Relaxed structures from a DFT study of B on Al's site next to O on N's site in AlN (P63mc)

They can include metastable forms and reference structures, such as a clean host or a free molecule. Learned potentials proposed many of the starting structures, and made any amorphous part.

A periodic cell (Al149BN149O, charge +1), relaxed in HSE06:
300
Lattice="15.5237 0 0 -7.7618 13.4439 0 0 0 14.9044" pbc="T T T"
Al 0.006 1.803 0
Al 3.098 1.81 0.01
Al 6.208 1.795 -0.001
Al -1.562 4.476 0.007
Al 1.542 4.543 0.04
Al 0.048 7.131 0.04
Al -3.092 7.17 0
Al -1.541 9.845 0.01
Al -4.647 9.861 -0.001
Al -3.102 12.549 0.001
Al 0.001 12.545 -0.001
Al -6.202 12.555 -0.001
O 3.327 7.299 1.799
N 0.009 1.819 1.901
N 6.201 1.801 1.896
N 9.308 1.789 1.896
N 12.413 1.786 1.897
N 3.083 1.854 1.91
N -1.58 4.466 1.905
N 4.637 4.516 1.891
N 7.755 4.486 1.893
N 10.857 4.48 1.897
N -3.078 7.165 1.9
N 6.242 7.184 1.887
N 9.332 7.174 1.894
N -1.51 9.81 1.91
N 1.572 9.824 1.891
N -4.638 9.86 1.899
N 4.685 9.88 1.887
N 7.782 9.871 1.892
N 0.003 12.537 1.896
N 3.105 12.539 1.893
N -6.199 12.564 1.899
N -3.098 12.552 1.9
N 6.222 12.561 1.894
N 1.482 4.706 2.009
N 0.159 6.997 2.009
Al 1.553 0.91 2.491
Al 4.646 0.913 2.482
Al 7.755 0.892 2.481
Al 10.858 0.889 2.482
Al 13.971 0.903 2.484
Al -0.046 3.587 2.506
Al 6.201 3.593 2.478
Al 9.304 3.582 2.482
Al 12.393 3.57 2.49
Al 3.083 3.656 2.508
Al -1.574 6.233 2.506
Al 4.705 6.293 2.458
Al 7.781 6.277 2.48
Al 10.873 6.27 2.484
Al 0.051 8.909 2.508
Al -3.093 8.957 2.491
Al 3.145 8.995 2.458
Al 6.235 8.978 2.475
Al 9.329 8.967 2.482
Al -1.544 11.634 2.482
Al 1.555 11.64 2.478
Al -4.651 11.655 2.485
Al 4.669 11.667 2.48
Al 7.773 11.662 2.482
B 1.136 6.033 2.675
N 1.474 6.229 4.147
N 4.632 6.28 4.338
N 3.098 8.938 4.338
N 1.547 0.899 4.385
N 4.65 0.899 4.378
N 7.754 0.892 4.379
N 10.859 0.889 4.379
N 13.965 0.892 4.381
N -0.024 3.573 4.389
N 3.094 3.594 4.386
N 6.198 3.59 4.374
N 9.304 3.582 4.379
N 12.403 3.576 4.385
N -1.575 6.259 4.389
N 7.754 6.274 4.377
N 10.86 6.27 4.381
N 0.002 8.949 4.386
N -3.105 8.957 4.385
N 6.21 8.963 4.37
N 9.316 8.962 4.38
N -1.553 11.643 4.378
N 1.551 11.639 4.374
N 4.653 11.644 4.377
N -4.657 11.651 4.382
N 7.762 11.653 4.38
Al 1.532 4.456 4.946
Al 3.065 7.147 4.888
Al -0.032 7.165 4.946
Al -0.01 1.779 4.978
Al 3.101 1.791 4.97
Al 6.204 1.793 4.965
Al 9.307 1.789 4.967
Al 12.409 1.783 4.972
Al -1.578 4.467 4.985
Al 4.652 4.485 4.961
Al 7.755 4.481 4.966
Al 10.854 4.477 4.972
Al -3.122 7.169 4.978
Al 6.201 7.174 4.955
Al 9.308 7.171 4.968
Al 4.656 9.849 4.955
Al -4.657 9.86 4.97
Al -1.556 9.856 4.97
Al 1.553 9.853 4.961
Al 7.764 9.86 4.965
Al -6.209 12.547 4.97
Al -3.105 12.548 4.966
Al -0.002 12.543 4.965
Al 3.101 12.542 4.965
Al 6.207 12.542 4.968
N 1.541 4.493 6.836
N 3.069 7.15 6.795
N 0.004 7.155 6.836
N -0.004 1.791 6.871
N 3.1 1.796 6.865
N 6.204 1.794 6.863
N 9.309 1.79 6.864
N 12.414 1.788 6.869
N -1.562 4.476 6.873
N 4.65 4.484 6.853
N 7.755 4.48 6.862
N 10.86 4.48 6.869
N -3.108 7.168 6.871
N 6.195 7.167 6.851
N 9.309 7.169 6.865
N 4.647 9.848 6.851
N -4.657 9.858 6.867
N -1.552 9.853 6.865
N 1.551 9.852 6.853
N 7.759 9.857 6.862
N -6.21 12.549 6.867
N -3.104 12.548 6.865
N -0.002 12.543 6.863
N 3.1 12.542 6.862
N 6.206 12.544 6.865
Al 3.098 3.589 7.443
Al 4.64 6.274 7.431
Al 7.754 6.273 7.446
Al 3.096 8.948 7.431
Al 0 8.955 7.443
Al 6.206 8.961 7.443
Al 4.652 11.645 7.446
Al 1.55 0.896 7.458
Al 4.654 0.897 7.454
Al 7.757 0.894 7.451
Al 10.861 0.892 7.452
Al 13.966 0.892 7.457
Al -0.007 3.584 7.453
Al 6.203 3.586 7.45
Al 9.307 3.582 7.452
Al 12.409 3.58 7.46
Al -1.557 6.269 7.453
Al 1.542 6.268 7.459
Al 10.861 6.272 7.457
Al -3.106 8.962 7.458
Al 9.313 8.962 7.452
Al -1.554 11.648 7.454
Al 1.55 11.646 7.45
Al -4.657 11.652 7.454
Al 7.761 11.65 7.452
N 7.758 0.894 9.35
N 10.864 0.894 9.35
N 3.098 3.591 9.343
N 6.202 3.587 9.349
N 9.31 3.584 9.35
N 1.553 6.274 9.349
N 4.648 6.277 9.333
N 7.759 6.275 9.344
N 0.001 8.954 9.343
N 3.103 8.954 9.334
N 6.209 8.963 9.341
N 9.316 8.963 9.349
N 1.55 11.644 9.349
N 4.656 11.649 9.344
N 7.763 11.653 9.349
N 1.552 0.9 9.356
N 4.653 0.898 9.353
N 13.971 0.898 9.354
N 0.002 3.589 9.351
N 12.418 3.585 9.357
N -1.548 6.274 9.351
N 10.868 6.273 9.354
N -3.102 8.961 9.356
N -1.553 11.647 9.353
N -4.656 11.652 9.352
Al -0.001 1.796 9.941
Al 3.104 1.798 9.941
Al 6.207 1.793 9.937
Al 9.311 1.791 9.935
Al 12.416 1.79 9.938
Al -1.552 4.481 9.943
Al 1.551 4.482 9.944
Al 4.651 4.484 9.933
Al 7.758 4.482 9.933
Al 10.863 4.48 9.938
Al -3.102 7.168 9.942
Al -0.001 7.169 9.944
Al 3.105 7.171 9.938
Al 6.207 7.171 9.926
Al 9.314 7.171 9.934
Al -4.655 9.859 9.937
Al -1.548 9.855 9.941
Al 1.551 9.852 9.933
Al 4.657 9.857 9.926
Al 7.763 9.86 9.931
Al -6.208 12.549 9.937
Al -3.104 12.548 9.94
Al -0.001 12.545 9.937
Al 3.103 12.545 9.933
Al 6.21 12.547 9.934
N 0.002 1.804 11.844
N 3.105 1.806 11.845
N 6.208 1.794 11.837
N 9.312 1.792 11.834
N 12.418 1.793 11.836
N -1.548 4.484 11.848
N 1.553 4.491 11.843
N 4.651 4.484 11.839
N 7.76 4.482 11.832
N 10.866 4.481 11.836
N -3.094 7.167 11.844
N 0.008 7.166 11.844
N 3.114 7.176 11.836
N 6.214 7.172 11.826
N 9.321 7.171 11.832
N -4.65 9.86 11.836
N -1.54 9.852 11.845
N 1.552 9.852 11.839
N 4.661 9.862 11.826
N 7.768 9.863 11.83
N 0 12.546 11.837
N 3.104 12.546 11.832
N -6.205 12.554 11.836
N -3.101 12.55 11.841
N 6.214 12.553 11.832
Al 1.554 0.901 12.424
Al 4.656 0.9 12.425
Al 7.76 0.896 12.419
Al 10.865 0.896 12.417
Al 13.973 0.901 12.42
Al 0.006 3.594 12.436
Al 3.097 3.596 12.439
Al 6.209 3.586 12.417
Al 9.313 3.584 12.417
Al 12.417 3.584 12.42
Al -1.542 6.275 12.436
Al 1.565 6.282 12.421
Al 4.669 6.277 12.414
Al 7.769 6.275 12.413
Al 10.871 6.273 12.42
Al -3.1 8.962 12.424
Al 0.005 8.951 12.439
Al 3.114 8.971 12.414
Al 6.217 8.967 12.41
Al 9.32 8.965 12.417
Al -1.55 11.648 12.425
Al -4.654 11.653 12.421
Al 1.553 11.651 12.417
Al 4.662 11.657 12.413
Al 7.767 11.656 12.417
N 1.555 0.907 14.324
N 4.649 0.905 14.328
N 7.757 0.894 14.319
N 10.864 0.895 14.317
N 13.978 0.909 14.32
N 6.205 3.589 14.318
N 9.312 3.584 14.316
N 12.418 3.585 14.319
N -1.523 6.275 14.35
N 1.597 6.3 14.327
N 4.677 6.282 14.318
N 7.776 6.276 14.311
N 10.881 6.273 14.32
N -3.094 8.96 14.324
N 3.121 8.976 14.318
N 6.223 8.971 14.31
N 9.325 8.965 14.316
N -1.549 11.64 14.328
N 1.553 11.645 14.318
N -4.653 11.654 14.32
N 4.665 11.663 14.311
N 7.77 11.66 14.316
N 0.016 3.61 14.35
N 3.08 3.615 14.359
N 0.014 8.927 14.359
Al 9.311 1.791 14.902
Al 12.416 1.791 14.902
Al 4.66 4.49 14.898
Al 7.763 4.484 14.899
Al 10.864 4.48 14.902
Al 3.146 7.194 14.873
Al 6.236 7.181 14.893
Al 9.327 7.173 14.899
Al 1.561 9.857 14.898
Al 4.68 9.876 14.893
Al 7.777 9.868 14.897
Al 3.108 12.548 14.899
Al 6.219 12.558 14.899

A periodic cell (Al149BN149O, net moment 1 μB), relaxed in HSE06:
300
Lattice="15.5237 0 0 -7.7618 13.4439 0 0 0 14.9044" pbc="T T T"
Al 0.006 1.819 0.018
Al 3.099 1.812 0.011
Al 6.208 1.795 0
Al 9.313 1.791 -0.001
Al 12.418 1.794 0
Al -1.561 4.476 0
Al 10.867 4.479 0
Al -3.078 7.161 0.018
Al 9.333 7.171 0
Al -1.538 9.844 0.011
Al -4.643 9.858 0.004
Al -3.101 12.55 0.004
Al 0.002 12.544 0
Al -6.203 12.56 0.004
Al 6.22 12.562 0
Al 1.552 4.539 0.051
Al 0.05 7.141 0.051
O 3.366 7.321 1.787
N 0.004 1.842 1.915
N 3.091 1.849 1.909
N 6.203 1.8 1.898
N 9.307 1.788 1.898
N 12.407 1.781 1.898
N -1.61 4.448 1.876
N 4.649 4.515 1.891
N 7.757 4.484 1.895
N 10.851 4.476 1.898
N -3.06 7.148 1.915
N 6.251 7.184 1.889
N 9.338 7.173 1.898
N -1.51 9.818 1.909
N 1.578 9.835 1.891
N -4.633 9.858 1.902
N 4.69 9.887 1.889
N 7.786 9.872 1.895
N 0.004 12.538 1.898
N 3.105 12.541 1.895
N -6.198 12.569 1.902
N -3.096 12.552 1.902
N 6.224 12.567 1.898
N 1.518 4.654 1.967
N 0.133 7.053 1.967
Al 1.546 0.927 2.491
Al 4.644 0.914 2.483
Al 7.754 0.892 2.482
Al 10.859 0.889 2.484
Al 13.979 0.919 2.486
Al 6.201 3.594 2.479
Al 9.304 3.581 2.484
Al 12.393 3.57 2.486
Al -0.032 3.668 2.528
Al 3.072 3.666 2.495
Al -1.496 6.204 2.528
Al 4.705 6.293 2.458
Al 7.786 6.276 2.482
Al 10.89 6.268 2.486
Al -3.081 8.941 2.491
Al 0.054 8.893 2.495
Al 3.145 8.994 2.457
Al 6.236 8.978 2.475
Al 9.333 8.965 2.484
Al -1.543 11.631 2.483
Al 1.556 11.639 2.479
Al -4.65 11.655 2.486
Al 4.672 11.671 2.482
Al 7.774 11.666 2.484
B 0.942 5.921 2.733
N 1.473 6.227 4.203
N 4.636 6.281 4.339
N 3.101 8.941 4.339
N 1.548 0.896 4.388
N 4.65 0.899 4.38
N 7.754 0.891 4.381
N 10.857 0.888 4.383
N 13.962 0.888 4.386
N -0.028 3.556 4.421
N 3.089 3.596 4.385
N 6.198 3.589 4.376
N 9.303 3.581 4.383
N 12.402 3.575 4.387
N -1.591 6.264 4.42
N 7.754 6.274 4.38
N 10.855 6.269 4.386
N 0.002 8.943 4.385
N -3.107 8.959 4.388
N 6.212 8.964 4.372
N 9.315 8.962 4.382
N -1.553 11.643 4.38
N 1.55 11.639 4.376
N 4.653 11.644 4.38
N -4.657 11.651 4.383
N 7.763 11.652 4.382
Al 3.048 7.137 4.877
Al -0.011 1.775 4.981
Al 3.097 1.798 4.965
Al 6.203 1.793 4.965
Al 9.307 1.788 4.967
Al 12.41 1.785 4.971
Al -1.571 4.47 4.987
Al 1.52 4.47 4.952
Al 4.645 4.486 4.955
Al 7.754 4.481 4.966
Al 10.856 4.477 4.971
Al -0.026 7.147 4.951
Al -3.125 7.169 4.98
Al 6.197 7.172 4.954
Al 9.308 7.169 4.968
Al -1.551 9.85 4.965
Al 1.551 9.846 4.955
Al 4.653 9.847 4.954
Al -4.656 9.859 4.969
Al 7.764 9.86 4.966
Al -6.208 12.548 4.969
Al -3.105 12.548 4.965
Al -0.003 12.541 4.965
Al 3.1 12.541 4.966
Al 6.206 12.542 4.968
N 3.073 7.151 6.799
N -0.005 1.782 6.878
N 3.1 1.794 6.865
N 6.205 1.793 6.864
N 9.309 1.789 6.866
N 12.413 1.786 6.87
N -1.565 4.474 6.881
N 1.543 4.486 6.852
N 4.651 4.484 6.852
N 7.754 4.48 6.864
N 10.858 4.479 6.87
N -3.116 7.171 6.878
N -0.001 7.159 6.851
N 6.195 7.167 6.852
N 9.306 7.169 6.867
N 4.648 9.848 6.851
N -4.659 9.859 6.868
N -1.553 9.854 6.865
N 1.551 9.852 6.852
N 7.759 9.857 6.864
N -6.21 12.546 6.868
N -3.105 12.547 6.865
N -0.002 12.543 6.864
N 3.1 12.541 6.864
N 6.205 12.541 6.867
Al -0.007 3.58 7.449
Al 3.097 3.588 7.442
Al 6.202 3.586 7.448
Al -1.56 6.27 7.449
Al 4.637 6.275 7.428
Al 7.752 6.273 7.446
Al 3.096 8.944 7.428
Al -0.001 8.954 7.442
Al 6.205 8.96 7.443
Al 1.55 11.644 7.448
Al 4.652 11.643 7.446
Al 1.551 0.894 7.457
Al 4.653 0.896 7.452
Al 7.756 0.893 7.45
Al 10.861 0.891 7.452
Al 13.966 0.89 7.457
Al 9.307 3.582 7.452
Al 12.409 3.579 7.46
Al 1.542 6.267 7.453
Al 10.858 6.272 7.457
Al -3.107 8.962 7.457
Al 9.313 8.962 7.452
Al -1.554 11.647 7.452
Al 7.761 11.65 7.452
Al -4.657 11.651 7.454
N 7.758 0.894 9.35
N 10.863 0.893 9.35
N 0.001 3.586 9.349
N 3.101 3.588 9.343
N 6.203 3.586 9.347
N 9.309 3.583 9.35
N -1.551 6.273 9.349
N 1.554 6.274 9.346
N 4.65 6.277 9.332
N 7.759 6.274 9.345
N 0.001 8.958 9.343
N 3.104 8.955 9.332
N 6.21 8.962 9.342
N 1.551 11.645 9.347
N 4.656 11.648 9.345
N 1.553 0.897 9.356
N 4.654 0.897 9.352
N 13.97 0.895 9.354
N 12.415 3.583 9.357
N 10.865 6.273 9.354
N -3.103 8.962 9.355
N 9.316 8.963 9.351
N -1.553 11.648 9.352
N -4.656 11.652 9.353
N 7.763 11.652 9.351
Al -0.001 1.795 9.939
Al 3.104 1.797 9.94
Al 6.206 1.793 9.936
Al 9.311 1.79 9.935
Al 12.416 1.789 9.938
Al -1.552 4.481 9.938
Al 1.551 4.482 9.937
Al 4.651 4.484 9.931
Al 7.758 4.481 9.933
Al 10.862 4.48 9.938
Al -3.103 7.168 9.939
Al 0 7.168 9.937
Al 3.105 7.17 9.935
Al 6.206 7.17 9.926
Al 9.314 7.17 9.936
Al -4.655 9.859 9.94
Al -1.549 9.855 9.94
Al 1.552 9.852 9.931
Al 4.656 9.856 9.926
Al 7.763 9.859 9.933
Al -6.208 12.549 9.94
Al -3.104 12.548 9.94
Al -0.001 12.545 9.936
Al 3.103 12.544 9.933
Al 6.21 12.547 9.936
N 0.003 1.802 11.839
N 3.105 1.802 11.842
N 6.208 1.794 11.835
N 9.313 1.791 11.833
N 12.419 1.79 11.834
N -1.549 4.483 11.84
N 1.555 4.49 11.834
N 4.654 4.485 11.834
N 7.761 4.482 11.831
N 10.865 4.482 11.834
N -3.095 7.167 11.839
N 0.009 7.168 11.834
N 3.115 7.176 11.831
N 6.216 7.172 11.827
N 9.321 7.171 11.834
N -4.649 9.86 11.838
N -1.543 9.854 11.841
N 1.554 9.854 11.834
N 4.662 9.862 11.827
N 7.769 9.862 11.832
N -3.101 12.55 11.84
N 0.001 12.546 11.835
N 3.105 12.546 11.831
N -6.205 12.553 11.839
N 6.214 12.553 11.834
Al 1.553 0.904 12.428
Al 4.655 0.9 12.426
Al 7.761 0.895 12.42
Al 10.866 0.896 12.419
Al 13.976 0.903 12.424
Al 0.008 3.595 12.433
Al 3.098 3.595 12.434
Al 6.209 3.587 12.418
Al 9.314 3.585 12.419
Al 12.418 3.584 12.415
Al -1.54 6.275 12.433
Al 1.564 6.28 12.423
Al 4.667 6.277 12.415
Al 7.77 6.275 12.415
Al 10.875 6.274 12.424
Al -3.098 8.959 12.428
Al 0.006 8.952 12.434
Al 3.113 8.969 12.415
Al 6.217 8.967 12.413
Al 9.321 8.964 12.421
Al -1.55 11.647 12.426
Al 1.554 11.649 12.418
Al -4.654 11.653 12.425
Al 4.662 11.657 12.415
Al 7.767 11.656 12.421
N 1.553 0.909 14.327
N 4.651 0.903 14.326
N 7.758 0.894 14.319
N 10.865 0.895 14.317
N 13.98 0.912 14.323
N 0.018 3.612 14.334
N 3.091 3.608 14.341
N 6.208 3.589 14.317
N 9.312 3.584 14.317
N 12.413 3.582 14.307
N -1.52 6.276 14.334
N 1.598 6.3 14.32
N 4.678 6.281 14.315
N 7.778 6.276 14.313
N 10.885 6.273 14.323
N 0.013 8.938 14.341
N -3.093 8.956 14.327
N 3.122 8.977 14.315
N 6.224 8.971 14.312
N 9.326 8.965 14.319
N -1.549 11.642 14.326
N 1.555 11.648 14.317
N -4.653 11.654 14.323
N 4.667 11.664 14.313
N 7.77 11.66 14.319
Al 4.658 4.489 14.899
Al 7.764 4.484 14.901
Al 3.141 7.19 14.882
Al 6.235 7.18 14.897
Al 1.56 9.855 14.899
Al 4.678 9.875 14.897
Al 7.778 9.868 14.901
Al 3.108 12.548 14.901

A periodic cell (Al149BN149O, charge -1), relaxed in HSE06:
300
Lattice="15.5237 0 0 -7.7618 13.4439 0 0 0 14.9044" pbc="T T T"
Al 0.006 1.841 0.042
Al 3.099 1.815 0.013
Al 6.207 1.796 0.002
Al 9.313 1.792 0.001
Al 12.417 1.797 0.002
Al 1.56 4.538 0.049
Al 7.765 4.483 0
Al 10.87 4.477 0.002
Al 0.053 7.148 0.049
Al -3.06 7.15 0.042
Al 9.34 7.17 0.006
Al -1.536 9.843 0.013
Al -4.638 9.855 0.01
Al 7.78 9.869 0.002
Al -3.1 12.55 0.007
Al 0.002 12.544 0.002
Al 3.108 12.549 0
Al -6.203 12.566 0.01
Al 6.222 12.57 0.006
N -1.671 4.413 1.825
O 3.383 7.331 1.784
N 3.099 1.844 1.908
N 6.205 1.799 1.899
N 9.304 1.786 1.9
N 12.396 1.77 1.899
N 0.002 1.875 1.932
N 4.666 4.512 1.891
N 7.757 4.484 1.897
N 10.836 4.472 1.899
N 1.579 4.643 1.925
N -3.032 7.131 1.932
N 0.153 7.112 1.925
N 6.255 7.185 1.892
N 9.346 7.171 1.902
N -1.51 9.828 1.908
N -4.627 9.855 1.907
N 1.584 9.851 1.891
N 4.693 9.891 1.892
N 7.789 9.874 1.899
N 0.004 12.54 1.899
N 3.105 12.542 1.897
N -6.198 12.575 1.907
N -3.095 12.553 1.904
N 6.226 12.574 1.902
Al 1.536 0.949 2.491
Al 4.643 0.914 2.484
Al 7.753 0.891 2.484
Al 10.857 0.887 2.486
Al 13.989 0.941 2.487
Al 6.203 3.594 2.481
Al 9.301 3.581 2.486
Al 12.38 3.562 2.48
Al 3.072 3.669 2.486
Al 4.704 6.29 2.458
Al 7.792 6.277 2.483
Al 10.914 6.266 2.487
Al -3.067 8.922 2.491
Al 0.057 8.892 2.486
Al 3.143 8.994 2.458
Al 6.237 8.978 2.476
Al 9.339 8.964 2.485
Al -1.544 11.63 2.484
Al 1.557 11.641 2.481
Al -4.65 11.655 2.486
Al 4.675 11.676 2.483
Al 7.776 11.672 2.485
Al -0.036 3.811 2.567
Al -1.375 6.129 2.567
B 0.801 5.84 2.757
N 1.482 6.233 4.235
N 4.64 6.282 4.34
N 3.103 8.944 4.34
N 1.551 0.891 4.392
N 4.65 0.899 4.383
N 7.753 0.891 4.383
N 10.855 0.887 4.386
N 13.958 0.882 4.39
N 3.089 3.595 4.385
N 6.199 3.588 4.38
N 9.3 3.579 4.386
N 12.399 3.574 4.388
N 7.753 6.273 4.381
N 10.848 6.269 4.39
N 0.001 8.943 4.385
N -3.109 8.963 4.392
N 6.213 8.964 4.374
N 9.315 8.963 4.385
N -1.554 11.644 4.383
N 1.549 11.641 4.38
N 4.652 11.644 4.381
N -4.657 11.651 4.384
N 7.763 11.651 4.385
N -0.032 3.534 4.467
N -1.612 6.271 4.467
Al 1.51 4.48 4.948
Al -0.023 7.134 4.948
Al 3.039 7.132 4.872
Al -0.011 1.767 4.985
Al 3.094 1.802 4.963
Al 6.201 1.793 4.965
Al 9.306 1.787 4.968
Al 12.412 1.786 4.97
Al -1.566 4.473 4.994
Al 4.64 4.486 4.951
Al 7.753 4.481 4.966
Al 10.858 4.478 4.97
Al -3.132 7.173 4.985
Al 6.196 7.172 4.952
Al 9.306 7.169 4.967
Al -1.549 9.845 4.963
Al 1.548 9.841 4.951
Al 4.652 9.846 4.952
Al -4.655 9.86 4.968
Al 7.764 9.86 4.966
Al -6.207 12.549 4.968
Al -3.105 12.547 4.965
Al -0.003 12.54 4.965
Al 3.1 12.54 4.966
Al 6.204 12.541 4.967
N 3.078 7.154 6.803
N -0.005 1.769 6.888
N 3.101 1.792 6.865
N 6.205 1.792 6.865
N 9.307 1.788 6.867
N 12.411 1.784 6.872
N -1.571 4.47 6.893
N 1.546 4.483 6.859
N 4.652 4.484 6.852
N 7.753 4.481 6.865
N 10.855 4.478 6.872
N -3.128 7.177 6.888
N -0.002 7.163 6.859
N 6.196 7.168 6.852
N 9.302 7.17 6.868
N 4.649 9.848 6.852
N -4.661 9.861 6.87
N -1.555 9.856 6.865
N 1.552 9.853 6.852
N 7.758 9.857 6.866
N -6.21 12.543 6.87
N -3.106 12.547 6.867
N -0.002 12.543 6.865
N 3.1 12.54 6.865
N 6.204 12.537 6.868
Al -0.007 3.575 7.438
Al 3.096 3.587 7.439
Al 6.2 3.587 7.446
Al -1.564 6.272 7.438
Al 1.541 6.267 7.444
Al 4.636 6.276 7.425
Al 7.751 6.274 7.447
Al 3.096 8.943 7.425
Al -0.002 8.953 7.439
Al 6.204 8.959 7.443
Al 1.549 11.642 7.446
Al 4.652 11.642 7.447
Al 1.551 0.891 7.457
Al 4.651 0.896 7.451
Al 7.756 0.892 7.451
Al 10.86 0.89 7.451
Al 13.964 0.886 7.458
Al 9.305 3.582 7.451
Al 12.407 3.578 7.46
Al 10.855 6.272 7.458
Al -3.109 8.964 7.457
Al 9.312 8.962 7.453
Al -1.555 11.646 7.451
Al 7.761 11.65 7.453
Al -4.658 11.65 7.455
N 10.861 0.891 9.349
N 0 3.583 9.343
N 3.104 3.585 9.341
N 6.204 3.586 9.346
N 9.307 3.582 9.349
N -1.554 6.275 9.343
N 1.555 6.275 9.341
N 4.652 6.277 9.331
N 7.758 6.275 9.347
N 0 8.962 9.341
N 3.105 8.957 9.331
N 6.21 8.963 9.343
N 1.55 11.646 9.346
N 4.656 11.648 9.347
N 1.555 0.895 9.356
N 4.655 0.896 9.351
N 7.757 0.893 9.35
N 13.968 0.892 9.354
N 12.411 3.58 9.358
N 10.861 6.272 9.354
N -3.105 8.965 9.356
N 9.315 8.963 9.353
N -1.554 11.649 9.351
N -4.657 11.651 9.355
N 7.763 11.652 9.353
Al -0.001 1.794 9.934
Al 3.103 1.796 9.939
Al 6.206 1.793 9.936
Al 9.31 1.79 9.935
Al 12.416 1.787 9.936
Al -1.552 4.481 9.928
Al 1.55 4.481 9.927
Al 4.651 4.484 9.929
Al 7.757 4.481 9.933
Al 10.86 4.481 9.936
Al -3.103 7.168 9.934
Al -0.001 7.168 9.927
Al 3.104 7.169 9.93
Al 6.206 7.17 9.928
Al 9.314 7.17 9.939
Al -4.654 9.859 9.943
Al -1.55 9.855 9.939
Al 1.552 9.852 9.929
Al 4.655 9.855 9.928
Al 7.763 9.86 9.936
Al -6.208 12.55 9.943
Al -3.104 12.548 9.941
Al -0.002 12.544 9.936
Al 3.103 12.543 9.933
Al 6.209 12.547 9.939
N 0.003 1.8 11.832
N 3.105 1.8 11.838
N 6.208 1.794 11.835
N 9.312 1.791 11.833
N 12.418 1.785 11.829
N -1.551 4.482 11.827
N 1.557 4.489 11.821
N 4.657 4.486 11.83
N 7.761 4.483 11.831
N 10.86 4.484 11.829
N -3.096 7.168 11.832
N 0.01 7.17 11.821
N 3.118 7.177 11.825
N 6.216 7.173 11.829
N 9.322 7.172 11.837
N -4.649 9.86 11.842
N -1.546 9.855 11.838
N 1.556 9.856 11.83
N 4.663 9.863 11.829
N 7.769 9.863 11.835
N -3.101 12.549 11.84
N 0 12.546 11.835
N 3.105 12.545 11.831
N -6.204 12.554 11.842
N 6.215 12.553 11.837
Al 1.55 0.907 12.433
Al 4.654 0.9 12.427
Al 7.76 0.895 12.421
Al 10.867 0.896 12.42
Al 13.978 0.907 12.428
Al 0.008 3.596 12.426
Al 3.099 3.595 12.428
Al 6.208 3.588 12.419
Al 9.314 3.585 12.42
Al 12.416 3.583 12.404
Al -1.538 6.275 12.426
Al 1.563 6.28 12.415
Al 4.665 6.277 12.417
Al 7.771 6.275 12.419
Al 10.88 6.274 12.428
Al -3.096 8.955 12.433
Al 0.005 8.952 12.428
Al 3.112 8.967 12.417
Al 6.217 8.967 12.417
Al 9.322 8.964 12.426
Al -1.551 11.646 12.427
Al 1.554 11.648 12.419
Al -4.654 11.653 12.43
Al 4.663 11.658 12.419
Al 7.767 11.657 12.426
N 1.55 0.914 14.33
N 4.652 0.902 14.326
N 7.758 0.894 14.319
N 10.863 0.894 14.316
N 13.983 0.917 14.326
N 0.019 3.616 14.315
N 3.1 3.602 14.325
N 6.21 3.588 14.316
N 9.311 3.583 14.316
N 12.401 3.574 14.284
N -1.516 6.275 14.315
N 1.598 6.3 14.301
N 4.678 6.282 14.315
N 7.78 6.277 14.316
N 10.891 6.273 14.326
N 0.013 8.95 14.325
N -3.091 8.951 14.33
N 3.122 8.977 14.315
N 6.226 8.972 14.315
N 9.328 8.965 14.322
N -1.55 11.644 14.326
N 1.556 11.65 14.316
N -4.653 11.653 14.328
N 4.669 11.666 14.316
N 7.771 11.662 14.322
Al -1.57 4.471 14.888
Al 4.656 4.488 14.901
Al 3.131 7.185 14.888
Al 6.234 7.179 14.901
Al 1.558 9.855 14.901
Al 4.677 9.875 14.901
